Relaxed surfaces of Cd2Sb2O7 (Imma)

Miller indices refer to the conventional cell with roughly a = 7.3 Å, b = 10.2 Å, c = 7.4 Å. A slab's termination, or an adsorbate's site, needn't be the most stable one. Unless it was free, the lattice is the bulk crystal's, which may come from another functional.

A (001) slab (12 Cd, 42 O and 12 Sb atoms), relaxed in r2SCAN+rVV10:
66
Lattice="7.2276 0 0 0 10.2019 0 0 0 25.4168" pbc="T T F"
Sb 3.614 5.012 7.167
O 2.087 6.262 7.448
O 5.14 6.262 7.448
Cd 0 5.513 7.628
O 2.887 8.976 7.721
O 4.341 8.976 7.721
O 0 7.785 8.182
O 3.614 4.17 8.871
Sb 1.884 7.701 8.923
Sb 5.344 7.701 8.923
O 0 3.96 9.093
O 0 0.918 9.156
O 3.614 1.36 9.183
Cd 1.775 2.385 9.265
Cd 5.453 2.385 9.265
O 3.614 7.311 9.765
O 1.421 6.223 10.14
O 5.807 6.223 10.14
O 1.537 8.943 10.391
O 5.691 8.943 10.391
Cd 3.614 0.067 10.843
Sb 0 5.092 10.843
Sb 0 10.167 10.837
Cd 3.614 5.142 10.854
O 1.511 3.932 11.324
O 5.716 3.932 11.324
O 1.476 1.175 11.39
O 5.751 1.175 11.39
O 3.614 2.663 12.025
O 0 6.139 12.555
O 0 9.205 12.606
Sb 1.807 2.563 12.708
Sb 5.421 2.563 12.708
Cd 1.807 7.721 12.708
Cd 5.421 7.721 12.708
O 3.614 9.205 12.811
O 3.614 6.139 12.862
O 0 2.663 13.392
O 2.137 1.175 14.026
O 5.09 1.175 14.026
O 2.102 3.932 14.093
O 5.125 3.932 14.093
Cd 0 0.067 14.574
Cd 0 5.142 14.562
Sb 3.614 5.092 14.574
Sb 3.614 10.167 14.58
O 2.077 8.943 15.026
O 5.151 8.943 15.026
O 2.193 6.223 15.276
O 5.035 6.223 15.276
O 0 7.311 15.652
O 0 1.36 16.233
Cd 1.839 2.385 16.151
Cd 5.389 2.385 16.151
O 3.614 0.918 16.26
O 3.614 3.96 16.324
O 0 4.17 16.546
Sb 1.73 7.701 16.494
Sb 5.497 7.701 16.494
O 3.614 7.785 17.235
O 0.727 8.976 17.696
O 6.501 8.976 17.696
Cd 3.614 5.513 17.788
O 1.526 6.262 17.969
O 5.701 6.262 17.969
Sb 0 5.012 18.25

A (100) slab (12 Cd, 42 O and 12 Sb atoms), relaxed in r2SCAN+rVV10 with the first 22 atoms held:
66
Lattice="7.3579 0 0 0 10.2019 0 0 0 23.7261" pbc="T T F"
Sb 0 0 10.804
Cd 3.679 0 10.804
O 5.613 0.991 10.804
O 2.558 2.55 10.804
O 5.613 4.11 10.804
Sb 0 5.101 10.804
Cd 3.679 5.101 10.804
O 1.745 6.091 10.804
O 4.8 7.651 10.804
O 1.745 9.211 10.804
O 0.462 1.201 12.299
O 0.462 3.9 12.299
O 6.896 6.302 12.299
O 6.896 9.001 12.299
Sb 1.839 2.55 12.611
Cd 5.518 2.55 12.611
Cd 1.839 7.651 12.611
Sb 5.518 7.651 12.611
O 3.217 1.201 12.922
O 3.217 3.9 12.922
O 4.141 6.302 12.922
O 4.141 9.001 12.922
O 5.364 0.406 6.522
O 2.397 5.535 6.517
O 2.009 9.639 6.675
O 1.249 2.49 7.138
Cd 0.406 4.653 7.096
O 5.313 6.904 7.063
Cd 0.104 0.476 7.186
O 5.608 4.099 7.213
Sb 3.701 10.184 7.253
Sb 4.067 5.276 7.363
O 3.481 1.297 8.645
O 3.399 3.873 8.662
O 3.954 8.911 8.663
Sb 1.939 2.581 8.948
Sb 5.431 7.58 8.949
O 3.795 6.36 8.96
Cd 5.48 2.668 9.128
O 6.819 9.008 9.086
O 6.903 6.304 9.242
Cd 1.769 7.633 9.225
O 0.58 1.157 9.305
O 0.54 3.923 9.29
O 1.017 2.554 14.345
O 5.498 4.117 14.315
O 6.346 7.681 14.342
O 1.859 9.221 14.314
O 5.326 0.978 14.47
Sb 3.74 5.067 14.496
O 2.035 6.08 14.468
Sb 3.62 10.168 14.499
Cd 7.301 0.038 14.72
Cd 0.062 5.133 14.695
O 3.318 3.641 15.843
O 4.037 8.736 15.839
O 2.919 1.029 16.022
Cd 5.795 2.652 16.027
O 4.445 6.129 16.019
Cd 1.576 7.746 16.024
Sb 1.668 2.534 16.15
Sb 5.694 7.633 16.147
O 0.177 1.361 16.584
O 0.505 3.97 16.624
O 7.19 6.461 16.562
O 6.845 9.071 16.641

A (001) slab (20 Cd, 70 O and 20 Sb atoms), relaxed in r2SCAN+rVV10 with the first 40 atoms held:
110
Lattice="7.2276 0 0 0 10.2019 0 0 0 32.7746" pbc="T T F"
O 3.614 6.091 12.803
O 3.614 9.211 12.803
O 0 2.55 13.427
O 2.119 1.201 14.086
O 5.109 1.201 14.086
O 2.119 3.9 14.086
O 5.109 3.9 14.086
Cd 0 0 14.548
Sb 3.614 0 14.548
Cd 0 5.101 14.548
Sb 3.614 5.101 14.548
O 2.119 6.302 15.01
O 5.109 6.302 15.01
O 2.119 9.001 15.01
O 5.109 9.001 15.01
O 0 7.651 15.669
O 3.614 0.991 16.293
O 3.614 4.11 16.293
Cd 1.807 2.55 16.387
Cd 5.421 2.55 16.387
Sb 1.807 7.651 16.387
Sb 5.421 7.651 16.387
O 0 0.991 16.482
O 0 4.11 16.482
O 3.614 7.651 17.106
O 1.495 6.302 17.765
O 5.732 6.302 17.765
O 1.495 9.001 17.765
O 5.732 9.001 17.765
Sb 0 0 18.227
Cd 3.614 0 18.227
Sb 0 5.101 18.227
Cd 3.614 5.101 18.227
O 1.495 1.201 18.689
O 5.732 1.201 18.689
O 1.495 3.9 18.689
O 5.732 3.9 18.689
O 3.614 2.55 19.348
O 0 6.091 19.972
O 0 9.211 19.972
Sb 3.614 4.983 7.151
O 2.088 6.232 7.435
O 5.139 6.232 7.435
Cd 0 5.482 7.618
O 2.887 8.948 7.714
O 4.341 8.948 7.714
O 0 7.754 8.171
O 3.614 4.134 8.853
Sb 1.883 7.67 8.913
Sb 5.345 7.67 8.913
O 0 3.928 9.082
O 0 0.896 9.176
O 3.614 1.329 9.178
Cd 1.774 2.35 9.274
Cd 5.453 2.35 9.274
O 3.614 7.281 9.752
O 1.423 6.182 10.123
O 5.804 6.182 10.123
O 1.534 8.909 10.382
O 5.694 8.909 10.382
Cd 3.614 0.034 10.832
Sb 0 5.058 10.829
Cd 3.614 5.107 10.823
Sb 0 10.128 10.847
O 1.499 3.881 11.318
O 5.728 3.881 11.318
O 1.478 1.125 11.424
O 5.749 1.125 11.424
O 3.614 2.595 12.027
O 0 6.087 12.541
O 0 9.145 12.602
Sb 1.807 2.54 12.718
Sb 5.421 2.54 12.718
Cd 1.822 7.666 12.717
Cd 5.405 7.666 12.717
Sb 1.807 2.54 20.057
Sb 5.421 2.54 20.057
Cd 1.792 7.666 20.058
Cd 5.436 7.666 20.058
O 3.614 6.087 20.234
O 3.614 9.145 20.173
O 0 2.595 20.747
O 2.135 1.125 21.351
O 5.092 1.125 21.351
O 2.114 3.881 21.457
O 5.113 3.881 21.457
Cd 0 0.034 21.942
Sb 3.614 5.058 21.946
Sb 3.614 10.128 21.928
Cd 0 5.107 21.952
O 2.08 8.909 22.393
O 5.147 8.909 22.393
O 2.19 6.182 22.652
O 5.037 6.182 22.652
O 0 7.281 23.023
Cd 1.84 2.35 23.501
Cd 5.388 2.35 23.501
O 3.614 0.896 23.599
O 0 1.329 23.597
O 3.614 3.928 23.692
O 0 4.134 23.922
Sb 1.731 7.67 23.861
Sb 5.497 7.67 23.861
O 3.614 7.754 24.604
O 0.727 8.948 25.06
O 6.501 8.948 25.06
Cd 3.614 5.482 25.156
O 1.526 6.232 25.34
O 5.702 6.232 25.34
Sb 0 4.983 25.624
